Relaxed surfaces of Pd3W (P63/mmc)

Miller indices refer to the conventional cell with roughly a = 5.5 Å, c = 4.5 Å. A slab's termination, or an adsorbate's site, needn't be the most stable one. Unless it was free, the lattice is the bulk crystal's, which may come from another functional.

A (10-10) slab (18 Pd and 6 W atoms), relaxed in r2SCAN:
24
Lattice="4.5842 0 0 0 5.4725 0 0 0 27.3408" pbc="T T F"
Pd 3.438 1.399 7.422
Pd 3.438 4.074 7.422
Pd 1.146 0 8.123
W 1.146 2.736 8.192
W 3.438 0 9.614
Pd 3.438 2.736 9.777
Pd 1.146 1.328 10.473
Pd 1.146 4.144 10.473
Pd 3.438 1.329 12.13
Pd 3.438 4.144 12.13
W 1.146 0 12.889
Pd 1.146 2.736 12.9
Pd 3.438 0 14.441
W 3.438 2.736 14.452
Pd 1.146 1.407 15.211
Pd 1.146 4.065 15.211
Pd 3.438 1.408 16.868
Pd 3.438 4.065 16.868
Pd 1.146 0 17.563
W 1.146 2.736 17.727
W 3.438 0 19.148
Pd 3.438 2.736 19.218
Pd 1.146 1.337 19.919
Pd 1.146 4.135 19.919

A (0001) slab (18 Pd and 6 W atoms), relaxed in r2SCAN:
24
Lattice="5.4725 0 0 -2.7362 4.7393 0 0 0 26.2005" pbc="T T F"
Pd 1.388 0.801 7.38
Pd 4.084 0.801 7.38
Pd 2.736 3.136 7.38
W 0 3.16 7.501
W 2.736 1.58 9.567
Pd 0 1.615 9.685
Pd -1.337 3.932 9.685
Pd 1.337 3.932 9.685
Pd 1.405 0.811 11.951
Pd 4.068 0.811 11.951
Pd 2.736 3.117 11.951
W 0 3.16 11.967
Pd 0 1.622 14.249
W 2.736 1.58 14.234
Pd -1.332 3.928 14.249
Pd 1.332 3.928 14.249
Pd 1.399 0.808 16.516
Pd 4.074 0.808 16.516
Pd 2.736 3.124 16.516
W 0 3.16 16.634
W 2.736 1.58 18.699
Pd 0 1.603 18.821
Pd -1.348 3.938 18.821
Pd 1.348 3.938 18.821

A (21-31) slab (42 Pd and 14 W atoms), relaxed in r2SCAN:
56
Lattice="7.1388 0 0 -3.349 9.9822 0 0 0 27.7436" pbc="T T F"
Pd 1.443 3.992 7.504
Pd 0.848 1.431 7.931
Pd 0.473 6.463 8.208
W -0.841 4.301 8.854
Pd 3.534 3.099 9.045
Pd -1.509 8.309 9.021
Pd 4.071 5.82 9.491
W 2.218 0.795 9.784
Pd 3.477 9.683 9.85
W 1.529 4.708 9.904
Pd 0.142 2.351 10.35
Pd 2.003 7.34 10.407
Pd 4.696 1.257 10.659
Pd -0.637 6.268 10.714
W 5.191 3.92 11.041
Pd -0.1 8.916 11.254
W 4.447 7.806 11.372
Pd 2.638 2.788 11.564
Pd 1.193 0.44 12.123
Pd 3.09 5.49 12.05
Pd 0.502 4.35 12.339
Pd 2.414 9.311 12.376
W 0.999 6.983 12.843
Pd 6.202 2.041 12.943
W 3.717 0.875 13.124
Pd -1.536 5.837 13.189
Pd -1.137 8.533 13.696
Pd 4.116 3.518 13.786
Pd 1.578 2.431 14.048
Pd 3.464 7.446 13.957
W 0.073 0.106 14.62
Pd 1.977 5.127 14.554
Pd 1.378 8.923 14.8
W -0.558 3.981 14.901
Pd 5.166 1.653 15.367
Pd -0.061 6.614 15.405
Pd 2.597 0.542 15.621
Pd 4.49 5.474 15.693
Pd -2.197 8.176 16.18
W 3.133 3.158 16.371
Pd 0.541 2.048 16.489
W 2.389 7.044 16.703
Pd 1.078 4.695 17.029
Pd 2.884 9.707 17.085
Pd 5.577 3.624 17.336
Pd 0.299 8.613 17.394
W -1.088 6.256 17.84
Pd 4.102 1.281 17.894
W 1.572 0.187 17.96
Pd 3.508 5.144 18.253
Pd 1.95 2.655 18.722
Pd 4.046 7.865 18.698
W 1.282 6.663 18.89
Pd -0.032 4.5 19.536
Pd -0.407 9.533 19.813
Pd -1.002 6.971 20.24

A (30-31) slab (42 Pd and 14 W atoms), relaxed in r2SCAN:
56
Lattice="5.4725 0 0 2.7362 14.5463 0 0 0 24.4482" pbc="T T F"
Pd 5.472 0.411 7.423
Pd 1.384 2.934 7.44
Pd 4.088 2.934 7.44
W 2.736 0.668 7.656
Pd 5.472 12.638 8.015
Pd 4.083 10.16 8.064
Pd 6.862 10.16 8.064
W 2.736 12.36 8.271
Pd 1.391 7.292 8.802
Pd 4.081 7.292 8.802
W 2.736 4.888 8.926
Pd 5.472 4.869 8.867
W 5.472 2.244 9.552
Pd 2.736 2.228 9.712
Pd 4.071 14.371 9.682
Pd 6.874 14.371 9.682
W 2.736 9.22 10.118
Pd 5.472 9.249 10.312
Pd 4.085 11.692 10.375
Pd 6.86 11.692 10.375
W 5.472 6.595 10.918
Pd 1.329 4.146 11.096
Pd 4.143 4.146 11.096
Pd 2.736 6.564 11.056
W 2.736 13.592 11.895
Pd 5.472 13.596 11.928
Pd 1.326 1.457 11.963
Pd 4.146 1.457 11.963
Pd 4.146 8.457 12.485
Pd 6.799 8.457 12.485
Pd 2.736 10.864 12.52
W 5.472 10.869 12.554
Pd 2.736 3.35 13.392
Pd 1.329 5.768 13.352
Pd 4.143 5.768 13.352
W 5.472 3.319 13.531
Pd 5.472 0.665 14.136
Pd 4.124 12.768 14.073
Pd 6.821 12.768 14.073
W 2.736 0.694 14.33
Pd 2.736 7.686 14.736
Pd 4.137 10.089 14.766
Pd 6.808 10.089 14.766
W 5.472 7.67 14.896
W 2.736 5.026 15.522
Pd 1.391 2.622 15.646
Pd 4.081 2.622 15.646
Pd 5.472 5.045 15.581
W 5.472 12.101 16.178
Pd 2.736 11.822 16.433
Pd 4.126 14.3 16.384
Pd 6.819 14.3 16.384
W 2.736 9.246 16.792
Pd 1.384 6.98 17.008
Pd 4.088 6.98 17.008
Pd 5.472 9.503 17.026
